Relaxed structures from a DFT study of these cases:
- a 2-atom Mo cluster on monolayer MoS2
- a single Mo adatom on monolayer MoS2
- a 3-atom Mo cluster on monolayer MoS2
- a 4-atom Mo cluster on monolayer MoS2
- a 5-atom Mo cluster on monolayer MoS2
- a 6-atom Mo cluster on monolayer MoS2

They can include metastable forms and reference structures, such as a clean host or a free molecule. Learned potentials proposed many of the starting structures, and made any amorphous part.

A slab (Mo22S32, net moment 2 μB), relaxed in PBEsol:
54
Lattice="12.5632 0 0 6.2816 10.8801 0 0 0 21.3849" pbc="T T F"
S 12.563 3.627 1.939
S 1.575 0.881 1.953
S 4.72 0.902 1.954
S 7.844 0.903 1.956
S 10.989 0.879 1.952
S 3.165 3.635 1.953
S 6.281 3.625 1.96
S 9.396 3.636 1.951
S 4.715 6.348 1.969
S 7.848 6.349 1.968
S 10.971 6.365 1.951
S 14.156 6.364 1.952
S 6.282 9.063 1.969
S 9.423 9.068 1.96
S 12.563 9.075 1.957
S 15.704 9.067 1.958
Mo 0.001 0 3.528
Mo 3.157 0 3.517
Mo 6.281 0 3.526
Mo 1.605 2.7 3.478
Mo 4.719 2.706 3.517
Mo 7.843 2.709 3.518
Mo 10.956 2.7 3.476
Mo 3.141 5.439 3.528
Mo 6.282 5.435 3.526
Mo 9.423 5.44 3.526
Mo 12.563 5.482 3.475
Mo 7.857 8.162 3.526
Mo 10.997 8.173 3.519
Mo 14.129 8.173 3.518
Mo 17.27 8.162 3.526
Mo 15.69 10.878 3.517
S 12.562 3.628 4.934
S 1.572 0.883 5.129
S 4.714 0.905 5.088
S 7.849 0.904 5.086
S 10.989 0.882 5.123
S 3.162 3.636 5.129
S 6.28 3.615 5.083
S 9.401 3.636 5.123
S 7.847 6.349 5.081
S 4.718 6.35 5.082
S 10.974 6.361 5.122
S 14.153 6.362 5.122
S 6.282 9.059 5.081
S 9.431 9.074 5.084
S 12.564 9.071 5.086
S 15.696 9.072 5.084
Mo 11.236 2.853 6.618
Mo 13.892 2.858 6.609
Mo 12.569 5.165 6.618
Mo 12.555 2.269 8.71
Mo 11.374 4.317 8.715
Mo 13.737 4.318 8.711

A slab (Mo22S32, net moment 2 μB), relaxed in rev-vdW-DF2:
54
Lattice="12.6803 0 0 6.3402 10.9815 0 0 0 21.5842" pbc="T T F"
S 1.589 0.891 1.976
S 4.764 0.91 1.976
S 7.919 0.911 1.979
S 11.091 0.887 1.975
S 3.193 3.668 1.976
S 6.34 3.659 1.984
S 9.484 3.67 1.973
S 12.68 3.661 1.959
S 4.76 6.407 1.995
S 7.921 6.408 1.994
S 11.074 6.424 1.973
S 14.288 6.423 1.974
S 6.341 9.147 1.994
S 9.511 9.152 1.983
S 12.681 9.159 1.979
S 15.851 9.151 1.983
Mo 3.187 0.001 3.548
Mo 1.618 2.727 3.51
Mo 4.763 2.73 3.548
Mo 11.059 2.725 3.507
Mo 12.68 5.533 3.506
Mo 0.001 0.001 3.561
Mo 6.34 0 3.557
Mo 7.916 2.734 3.551
Mo 3.17 5.49 3.56
Mo 6.34 5.485 3.562
Mo 9.511 5.49 3.559
Mo 7.93 8.239 3.561
Mo 11.1 8.249 3.551
Mo 14.261 8.249 3.55
Mo 17.431 8.238 3.561
Mo 15.837 10.979 3.55
S 12.677 3.663 4.979
S 4.759 0.913 5.13
S 7.921 0.912 5.128
S 6.338 3.647 5.127
S 4.76 6.408 5.126
S 7.922 6.408 5.126
S 6.341 9.145 5.126
S 9.521 9.16 5.126
S 12.681 9.156 5.127
S 15.841 9.157 5.128
S 1.587 0.892 5.172
S 11.093 0.892 5.163
S 3.191 3.67 5.172
S 9.49 3.669 5.163
S 11.078 6.42 5.162
S 14.284 6.421 5.162
Mo 11.35 2.88 6.695
Mo 14.017 2.887 6.676
Mo 12.69 5.205 6.696
Mo 12.677 2.289 8.788
Mo 11.488 4.352 8.803
Mo 13.868 4.354 8.79
